Relaxed structures: Y2Ir3Ga

One point defect at a time was put into Y2Ir3Ga: Y-on-Ga antisite; Ir-on-Y antisite. The perfect cell has 48 atoms. Its lattice was held, and the atoms relaxed.

Y2Ir3Ga (R-3m), relaxed in r2SCAN+SOC:
{"group": "R-3m", "cell": {"a": 5.527, "c": 12.136}, "sites": [["Ga", "3a", 0, 0, 0], ["Ir", "9d", 0, 0.5, 0.5], ["Y", "6c", 0, 0, 0.3738]]}

A neutral Y-on-Ga antisite in Y2Ir3Ga (R-3m), 48-atom cell, relaxed in r2SCAN:
{"group": "R-3m", "cell": {"a": 11.096, "c": 24.099}, "sites": [["Ga", "3b", 0, 0, 0.5], ["Ga", "9d", 0, 0.5, 0.5], ["Ga", "9e", 0, 0.5, 0], ["Ir", "18h", 0.0835, 0.167, 0.4171], ["Ir", "18h", 0.0846, 0.1693, 0.9121], ["Ir", "36i", 0.0004, 0.2512, 0.7493], ["Y", "3a", 0, 0, 0], ["Y", "6c", 0, 0, 0.19], ["Y", "6c", 0, 0, 0.3145], ["Y", "18h", 0.0007, 0.5004, 0.8144], ["Y", "18h", 0.0071, 0.5036, 0.3126]]}

A neutral Y-on-Ga antisite in Y2Ir3Ga (R-3m), 48-atom cell, relaxed in PBEsol:
{"group": "R-3m", "cell": {"a": 10.995, "c": 24.076}, "sites": [["Ga", "3b", 0, 0, 0.5], ["Ga", "9d", 0, 0.5, 0.5], ["Ga", "9e", 0, 0.5, 0], ["Ir", "18h", 0.0835, 0.167, 0.4171], ["Ir", "18h", 0.0843, 0.1687, 0.9121], ["Ir", "36i", 0.0005, 0.2511, 0.7493], ["Y", "3a", 0, 0, 0], ["Y", "6c", 0, 0, 0.1902], ["Y", "6c", 0, 0, 0.3142], ["Y", "18h", 0.0006, 0.5003, 0.8141], ["Y", "18h", 0.0067, 0.5034, 0.3123]]}

A neutral Y-on-Ga antisite in Y2Ir3Ga (R-3m), 48-atom cell, relaxed in r2SCAN+SOC:
{"group": "R-3m", "cell": {"a": 11.054, "c": 24.272}, "sites": [["Ga", "3b", 0, 0, 0.5], ["Ga", "9d", 0, 0.5, 0.5], ["Ga", "9e", 0, 0.5, 0], ["Ir", "18h", 0.0835, 0.167, 0.4171], ["Ir", "18h", 0.0848, 0.1696, 0.9123], ["Ir", "36i", 0.0005, 0.2513, 0.7493], ["Y", "3a", 0, 0, 0], ["Y", "6c", 0, 0, 0.1898], ["Y", "6c", 0, 0, 0.3138], ["Y", "18h", 0.0006, 0.5003, 0.8141], ["Y", "18h", 0.0074, 0.5037, 0.3121]]}

A neutral Ir-on-Y antisite in Y2Ir3Ga (R-3m), 48-atom cell, relaxed in r2SCAN:
{"group": "R3m", "cell": {"a": 11.096, "c": 24.099}, "sites": [["Ga", "3a", 0, 0, 0.0011], ["Ga", "3a", 0, 0, 0.5], ["Ga", "9b", 0.0008, 0.5004, 0.5009], ["Ga", "9b", 0.1669, 0.3337, 0.3341], ["Ir", "3a", 0, 0, 0.1787], ["Ir", "9b", 0.0813, 0.1626, 0.4155], ["Ir", "9b", 0.0823, 0.1645, 0.9159], ["Ir", "9b", 0.1654, 0.0827, 0.0847], ["Ir", "9b", 0.1669, 0.0835, 0.5828], ["Ir", "18c", 0.0011, 0.2493, 0.7499], ["Ir", "18c", 0.0841, 0.4154, 0.9185], ["Y", "3a", 0, 0, 0.3002], ["Y", "3a", 0, 0, 0.685], ["Y", "3a", 0, 0, 0.8125], ["Y", "9b", 0.0047, 0.5023, 0.1846], ["Y", "9b", 0.0255, 0.5128, 0.8176], ["Y", "9b", 0.1672, 0.3343, 0.0222], ["Y", "9b", 0.1679, 0.3357, 0.6457]]}

A neutral Ir-on-Y antisite in Y2Ir3Ga (R-3m), 48-atom cell, relaxed in PBEsol:
{"group": "R3m", "cell": {"a": 10.995, "c": 24.076}, "sites": [["Ga", "3a", 0, 0, 0.0013], ["Ga", "3a", 0, 0, 0.4999], ["Ga", "9b", 0.0006, 0.5003, 0.5009], ["Ga", "9b", 0.167, 0.334, 0.3339], ["Ir", "3a", 0, 0, 0.1799], ["Ir", "9b", 0.0817, 0.1634, 0.4156], ["Ir", "9b", 0.0824, 0.1647, 0.9161], ["Ir", "9b", 0.1654, 0.0827, 0.0853], ["Ir", "9b", 0.1667, 0.0834, 0.5829], ["Ir", "18c", 0.001, 0.2496, 0.7499], ["Ir", "18c", 0.0852, 0.4172, 0.9179], ["Y", "3a", 0, 0, 0.3018], ["Y", "3a", 0, 0, 0.6856], ["Y", "3a", 0, 0, 0.8124], ["Y", "9b", 0.004, 0.502, 0.1853], ["Y", "9b", 0.0223, 0.5112, 0.8166], ["Y", "9b", 0.1669, 0.3337, 0.022], ["Y", "9b", 0.1675, 0.3351, 0.6456]]}

A neutral Ir-on-Y antisite in Y2Ir3Ga (R-3m), 48-atom cell, relaxed in r2SCAN+SOC:
{"group": "R3m", "cell": {"a": 11.054, "c": 24.272}, "sites": [["Ga", "3a", 0, 0, 0.0014], ["Ga", "3a", 0, 0, 0.5001], ["Ga", "9b", 0.001, 0.5005, 0.501], ["Ga", "9b", 0.1668, 0.3335, 0.3341], ["Ir", "3a", 0, 0, 0.1778], ["Ir", "9b", 0.0814, 0.1628, 0.4156], ["Ir", "9b", 0.0822, 0.1645, 0.9162], ["Ir", "9b", 0.1657, 0.0829, 0.085], ["Ir", "9b", 0.1667, 0.0834, 0.583], ["Ir", "18c", 0.001, 0.2495, 0.75], ["Ir", "18c", 0.084, 0.4157, 0.9181], ["Y", "3a", 0, 0, 0.3001], ["Y", "3a", 0, 0, 0.6857], ["Y", "3a", 0, 0, 0.8123], ["Y", "9b", 0.0042, 0.5021, 0.1853], ["Y", "9b", 0.023, 0.5115, 0.8169], ["Y", "9b", 0.1673, 0.3345, 0.0222], ["Y", "9b", 0.1677, 0.3353, 0.6455]]}
